Relaxed structures: P63mc AlN(10-10) on I-4 InPS4(100)

7 cells of AlN(10-10) on 2 of InPS4(100), with [1-21-3] along [010]; the film is strained by −1.5% and −4.0% in the plane and +1.8% along its normal. The learned potential PET-MAD placed the film on the substrate, for up to three pairs of terminations. DFT then relaxed up to 6 Å on each side of the interface, with the rest of the substrate held and the rest of the film rigid, and the same atoms of each slab alone.

The interface (98 Al, 14 In, 98 N, 14 P and 56 S atoms), relaxed in r2SCAN+rVV10:
280
Lattice="5.6373 0 0 0 18.1162 0 0 0 51.84" pbc="T T F"
S 3.793 7.943 6.697
S 3.793 17.001 6.697
S 1.341 5.667 6.851
S 1.341 14.725 6.851
P 2.586 6.724 7.854
P 2.586 15.782 7.854
In 5.181 8.206 8.699
In 5.181 17.264 8.699
S 4.073 5.721 9.01
S 4.073 14.779 9.01
S 1.815 7.907 9.408
S 1.815 16.965 9.408
S 1.068 3.353 9.511
S 1.068 12.412 9.511
S 4.233 1.204 9.771
S 4.233 10.263 9.771
P 5.627 2.244 10.852
In 2.818 4.534 10.854
P 5.627 11.303 10.852
In 2.818 13.592 10.854
S 1.331 1.145 11.927
S 1.331 10.203 11.927
S 4.546 3.345 12.207
S 4.546 12.403 12.207
S 3.909 7.874 12.329
S 3.909 16.932 12.329
S 1.47 5.713 12.586
S 1.47 14.771 12.586
In 0 0 13.677
P 2.819 6.794 13.677
In 0 9.058 13.677
P 2.819 15.852 13.677
S 4.167 5.713 14.768
S 4.167 14.771 14.768
S 1.728 7.874 15.026
S 1.728 16.932 15.026
S 1.091 3.345 15.147
S 1.091 12.403 15.147
S 4.289 1.184 15.405
S 4.289 10.242 15.405
P 0 2.264 16.496
In 2.819 4.529 16.496
P 0 11.323 16.496
In 2.819 13.587 16.496
S 1.349 1.184 17.587
S 1.349 10.242 17.587
S 4.546 3.345 17.844
S 4.546 12.403 17.844
S 3.909 7.874 17.966
S 3.909 16.932 17.966
S 1.47 5.713 18.224
S 1.47 14.771 18.224
In 0 0 19.314
P 2.819 6.794 19.314
In 0 9.058 19.314
P 2.819 15.852 19.314
S 4.167 5.713 20.405
S 4.167 14.771 20.405
S 1.717 7.864 20.677
S 1.071 12.3 20.673
S 1.727 16.925 20.672
S 1.229 3.127 20.816
S 4.257 10.236 21.021
S 4.352 1.111 21.151
In 2.769 13.491 21.975
In 2.889 4.422 22.093
P 0.024 11.276 22.104
P 0.133 2.133 22.242
S 1.147 10.226 23.387
S 4.524 12.463 23.372
S 1.219 1.038 23.538
S 4.693 3.406 23.463
S 4.24 7.709 23.458
S 1.501 14.603 23.775
S 4.378 16.487 23.872
S 1.754 5.4 24.083
P 3.039 6.833 24.753
P 2.954 15.566 24.825
In 4.647 9.952 25.088
In 4.812 0.854 25.333
S 1.759 8.109 25.721
S 1.736 16.801 25.973
S 3.564 13.926 26.308
S 4.415 6.239 26.361
N 0.49 1.356 27.817
N 2.082 3.963 27.807
N 1.262 11.76 27.797
N 2.83 14.392 27.809
Al 4.614 2.299 27.936
Al 0.6 4.911 27.945
N 3.644 6.571 27.872
Al 2.053 7.641 27.885
N 5.365 9.121 27.898
Al 3.863 10.119 27.87
Al 5.425 12.737 27.898
Al 1.227 15.496 27.864
N 4.593 16.89 27.867
Al 3.029 17.809 27.885
Al 1.741 2.376 28.644
N 3.292 1.338 28.735
N 4.884 3.954 28.728
Al 3.292 4.912 28.732
Al 0.953 10.198 28.69
N 4.085 11.771 28.712
Al 2.481 12.718 28.707
N 0.069 14.35 28.742
N 0.854 6.546 28.767
Al 4.956 7.621 28.79
N 2.535 9.181 28.766
Al 4.155 15.397 28.771
Al 0.146 17.948 28.762
N 1.724 16.932 28.879
N 1.31 2.668 30.526
N 2.909 5.27 30.546
N 0.5 10.45 30.544
Al 4.57 11.457 30.547
N 2.108 13.047 30.53
N 5.314 0.096 30.58
Al 3.744 1.092 30.568
Al 5.38 3.669 30.562
Al 1.34 6.273 30.582
N 4.5 7.847 30.582
Al 2.946 8.883 30.579
Al 0.537 14.054 30.567
N 3.717 15.605 30.58
Al 2.158 16.63 30.632
N 2.502 0.099 31.523
Al 0.932 1.112 31.485
N 4.114 2.678 31.49
Al 2.54 3.685 31.478
N 0.087 5.254 31.493
Al 4.154 6.269 31.495
N 1.691 7.858 31.496
Al 0.125 8.883 31.484
N 3.314 10.459 31.496
Al 1.736 11.469 31.48
N 4.928 13.027 31.489
Al 3.356 14.036 31.494
N 0.889 15.612 31.515
Al 4.966 16.639 31.497
N 0.492 1.385 33.291
Al 4.561 2.398 33.301
N 2.102 3.973 33.291
Al 0.535 4.986 33.301
N 3.713 6.561 33.291
Al 2.145 7.574 33.301
N 5.324 9.149 33.291
Al 3.756 10.162 33.301
N 1.297 11.737 33.291
Al 5.367 12.75 33.301
N 2.908 14.325 33.291
Al 1.34 15.338 33.301
N 4.518 16.913 33.291
Al 2.951 17.926 33.301
N 3.311 1.384 34.237
Al 1.743 2.398 34.228
N 4.921 3.972 34.237
Al 3.353 4.986 34.228
N 0.895 6.56 34.237
Al 4.964 7.574 34.228
N 2.506 9.148 34.237
Al 0.937 10.162 34.228
N 4.116 11.736 34.237
Al 2.548 12.75 34.228
N 0.09 14.324 34.237
Al 4.159 15.338 34.228
N 1.7 16.913 34.237
Al 0.132 17.926 34.228
N 5.324 0.091 36.026
Al 3.756 1.104 36.036
N 1.297 2.679 36.026
Al 5.367 3.692 36.036
N 2.908 5.267 36.026
Al 1.34 6.28 36.036
N 4.518 7.855 36.026
Al 2.951 8.868 36.036
N 0.492 10.443 36.026
Al 4.561 11.456 36.036
N 2.102 13.031 36.026
Al 0.535 14.044 36.036
N 3.713 15.619 36.026
Al 2.145 16.632 36.036
N 2.506 0.09 36.972
Al 0.937 1.104 36.963
N 4.116 2.678 36.972
Al 2.548 3.692 36.963
N 0.09 5.266 36.972
Al 4.159 6.28 36.963
N 1.7 7.854 36.972
Al 0.132 8.868 36.963
N 3.311 10.442 36.972
Al 1.743 11.456 36.963
N 4.921 13.03 36.972
Al 3.353 14.044 36.963
N 0.895 15.618 36.972
Al 4.964 16.632 36.963
N 0.492 1.385 38.761
Al 4.561 2.398 38.771
N 2.102 3.973 38.761
Al 0.535 4.986 38.771
N 3.713 6.561 38.761
Al 2.145 7.574 38.771
N 5.324 9.149 38.761
Al 3.756 10.162 38.771
N 1.297 11.737 38.761
Al 5.367 12.75 38.771
N 2.908 14.325 38.761
Al 1.34 15.338 38.771
N 4.518 16.913 38.761
Al 2.951 17.926 38.771
N 3.311 1.384 39.707
Al 1.743 2.398 39.698
N 4.921 3.972 39.707
Al 3.353 4.986 39.698
N 0.895 6.56 39.707
Al 4.964 7.574 39.698
N 2.506 9.148 39.707
Al 0.937 10.162 39.698
N 4.116 11.736 39.707
Al 2.548 12.75 39.698
N 0.09 14.324 39.707
Al 4.159 15.338 39.698
N 1.7 16.913 39.707
Al 0.132 17.926 39.698
N 5.32 0.093 41.495
Al 3.749 1.108 41.513
N 1.293 2.681 41.495
Al 5.36 3.696 41.513
N 2.904 5.269 41.495
Al 1.333 6.284 41.513
N 4.515 7.857 41.495
Al 2.944 8.872 41.513
N 0.488 10.445 41.495
Al 4.555 11.46 41.513
N 2.099 13.033 41.495
Al 0.528 14.048 41.513
N 3.709 15.621 41.495
Al 2.139 16.636 41.513
N 2.507 0.09 42.443
Al 0.948 1.097 42.392
N 4.118 2.678 42.443
Al 2.558 3.685 42.392
N 0.091 5.266 42.443
Al 4.169 6.273 42.392
N 1.702 7.854 42.443
Al 0.142 8.861 42.392
N 3.313 10.442 42.443
Al 1.753 11.449 42.392
N 4.923 13.03 42.443
Al 3.364 14.037 42.392
N 0.897 15.618 42.443
Al 4.974 16.625 42.392
N 0.473 1.394 44.223
N 2.083 3.982 44.223
N 3.694 6.57 44.223
N 5.305 9.158 44.223
N 1.278 11.746 44.223
N 2.889 14.334 44.223
N 4.499 16.922 44.223
Al 4.546 2.408 44.313
Al 0.52 4.996 44.313
Al 2.13 7.584 44.313
Al 3.741 10.172 44.313
Al 5.351 12.76 44.313
Al 1.325 15.348 44.313
Al 2.936 17.936 44.313
Al 1.842 2.334 44.94
Al 3.453 4.922 44.94
Al 5.063 7.51 44.94
Al 1.037 10.098 44.94
Al 2.647 12.687 44.94
Al 4.258 15.274 44.94
Al 0.232 17.863 44.94
N 3.306 1.387 45.159
N 4.917 3.975 45.159
N 0.89 6.563 45.159
N 2.501 9.151 45.159
N 4.112 11.739 45.159
N 0.085 14.327 45.159
N 1.696 16.915 45.159

The strained slab of P63mc AlN(10-10) alone (98 Al and 98 N atoms), relaxed in r2SCAN+rVV10:
196
Lattice="5.6373 0 0 0 18.1162 0 0 0 30.72" pbc="T T F"
N 0.487 1.39 6.688
N 2.098 3.978 6.688
N 3.708 6.566 6.688
N 5.319 9.154 6.688
N 1.292 11.742 6.688
N 2.903 14.33 6.688
N 4.514 16.918 6.688
Al 4.659 2.336 6.912
Al 0.633 4.924 6.912
Al 2.243 7.512 6.912
Al 3.854 10.1 6.912
Al 5.465 12.688 6.912
Al 1.438 15.276 6.912
Al 3.049 17.864 6.912
Al 1.728 2.411 7.534
Al 3.338 4.999 7.534
Al 4.949 7.587 7.534
Al 0.922 10.175 7.534
Al 2.533 12.763 7.534
Al 4.144 15.351 7.534
Al 0.117 17.939 7.534
N 3.29 1.396 7.636
N 4.901 3.984 7.636
N 0.874 6.572 7.636
N 2.485 9.16 7.636
N 4.095 11.748 7.636
N 0.069 14.336 7.636
N 1.679 16.924 7.636
N 5.327 0.091 9.409
N 1.3 2.679 9.409
N 2.911 5.267 9.409
N 4.522 7.855 9.409
N 0.495 10.443 9.409
N 2.106 13.031 9.409
N 3.716 15.619 9.409
Al 3.766 1.099 9.461
Al 5.377 3.687 9.461
Al 1.35 6.275 9.461
Al 2.961 8.863 9.461
Al 4.571 11.451 9.461
Al 0.544 14.039 9.461
Al 2.155 16.628 9.461
Al 0.932 1.11 10.339
Al 2.542 3.698 10.339
Al 4.153 6.286 10.339
Al 0.126 8.874 10.339
Al 1.737 11.462 10.339
Al 3.348 14.05 10.339
Al 4.958 16.639 10.339
N 2.503 0.093 10.366
N 4.114 2.681 10.366
N 0.087 5.269 10.366
N 1.698 7.857 10.366
N 3.309 10.445 10.366
N 4.919 13.033 10.366
N 0.893 15.621 10.366
N 0.495 1.385 12.153
Al 4.564 2.398 12.162
N 2.105 3.973 12.153
Al 0.538 4.986 12.162
N 3.716 6.561 12.153
Al 2.148 7.574 12.162
N 5.327 9.149 12.153
Al 3.759 10.162 12.162
N 1.3 11.737 12.153
Al 5.37 12.75 12.162
N 2.911 14.325 12.153
Al 1.343 15.338 12.162
N 4.521 16.913 12.153
Al 2.954 17.926 12.162
N 3.314 1.385 13.099
Al 1.746 2.398 13.089
N 4.924 3.973 13.099
Al 3.356 4.986 13.089
N 0.898 6.561 13.099
Al 4.967 7.574 13.089
N 2.509 9.149 13.099
Al 0.94 10.162 13.089
N 4.119 11.737 13.099
Al 2.551 12.75 13.089
N 0.093 14.325 13.099
Al 4.162 15.338 13.089
N 1.703 16.913 13.099
Al 0.135 17.927 13.089
N 5.327 0.091 14.888
Al 3.759 1.104 14.897
N 1.3 2.679 14.888
Al 5.37 3.692 14.897
N 2.911 5.267 14.888
Al 1.343 6.28 14.897
N 4.521 7.855 14.888
Al 2.954 8.868 14.897
N 0.495 10.443 14.888
Al 4.564 11.456 14.897
N 2.105 13.031 14.888
Al 0.538 14.044 14.897
N 3.716 15.619 14.888
Al 2.148 16.632 14.897
N 2.509 0.091 15.834
Al 0.94 1.104 15.824
N 4.119 2.679 15.834
Al 2.551 3.692 15.824
N 0.093 5.267 15.834
Al 4.162 6.28 15.824
N 1.703 7.855 15.834
Al 0.135 8.868 15.824
N 3.314 10.443 15.834
Al 1.746 11.456 15.824
N 4.924 13.031 15.834
Al 3.356 14.044 15.824
N 0.898 15.619 15.834
Al 4.967 16.633 15.824
N 0.495 1.385 17.623
Al 4.564 2.398 17.632
N 2.105 3.973 17.623
Al 0.538 4.986 17.632
N 3.716 6.561 17.623
Al 2.148 7.574 17.632
N 5.327 9.149 17.623
Al 3.759 10.162 17.632
N 1.3 11.737 17.623
Al 5.37 12.75 17.632
N 2.911 14.325 17.623
Al 1.343 15.338 17.632
N 4.521 16.913 17.623
Al 2.954 17.926 17.632
N 3.314 1.385 18.569
Al 1.746 2.398 18.559
N 4.924 3.973 18.569
Al 3.356 4.986 18.559
N 0.898 6.561 18.569
Al 4.967 7.574 18.559
N 2.509 9.149 18.569
Al 0.94 10.162 18.559
N 4.119 11.737 18.569
Al 2.551 12.75 18.559
N 0.093 14.325 18.569
Al 4.162 15.338 18.559
N 1.703 16.913 18.569
Al 0.135 17.927 18.559
N 5.323 0.093 20.356
Al 3.752 1.109 20.374
N 1.296 2.681 20.356
Al 5.363 3.697 20.374
N 2.907 5.269 20.356
Al 1.336 6.285 20.374
N 4.518 7.857 20.356
Al 2.947 8.873 20.374
N 0.491 10.445 20.356
Al 4.558 11.461 20.374
N 2.102 13.033 20.356
Al 0.531 14.049 20.374
N 3.712 15.621 20.356
Al 2.142 16.637 20.374
N 2.51 0.09 21.305
Al 0.951 1.098 21.253
N 4.121 2.678 21.305
Al 2.561 3.686 21.253
N 0.094 5.266 21.305
Al 4.172 6.274 21.253
N 1.705 7.854 21.305
Al 0.145 8.862 21.253
N 3.316 10.442 21.305
Al 1.756 11.45 21.253
N 4.926 13.03 21.305
Al 3.367 14.038 21.253
N 0.9 15.618 21.305
Al 4.977 16.626 21.253
N 0.476 1.395 23.085
N 2.086 3.983 23.085
N 3.697 6.571 23.085
N 5.308 9.159 23.085
N 1.281 11.747 23.085
N 2.892 14.335 23.085
N 4.502 16.923 23.085
Al 4.549 2.409 23.175
Al 0.523 4.997 23.175
Al 2.133 7.585 23.175
Al 3.744 10.173 23.175
Al 5.354 12.761 23.175
Al 1.328 15.349 23.175
Al 2.939 17.937 23.175
Al 1.845 2.335 23.801
Al 3.456 4.923 23.801
Al 5.066 7.511 23.801
Al 1.04 10.099 23.801
Al 2.651 12.687 23.801
Al 4.261 15.275 23.801
Al 0.234 17.863 23.801
N 3.309 1.387 24.021
N 4.92 3.975 24.021
N 0.893 6.563 24.021
N 2.504 9.151 24.021
N 4.115 11.739 24.021
N 0.088 14.327 24.021
N 1.699 16.916 24.021
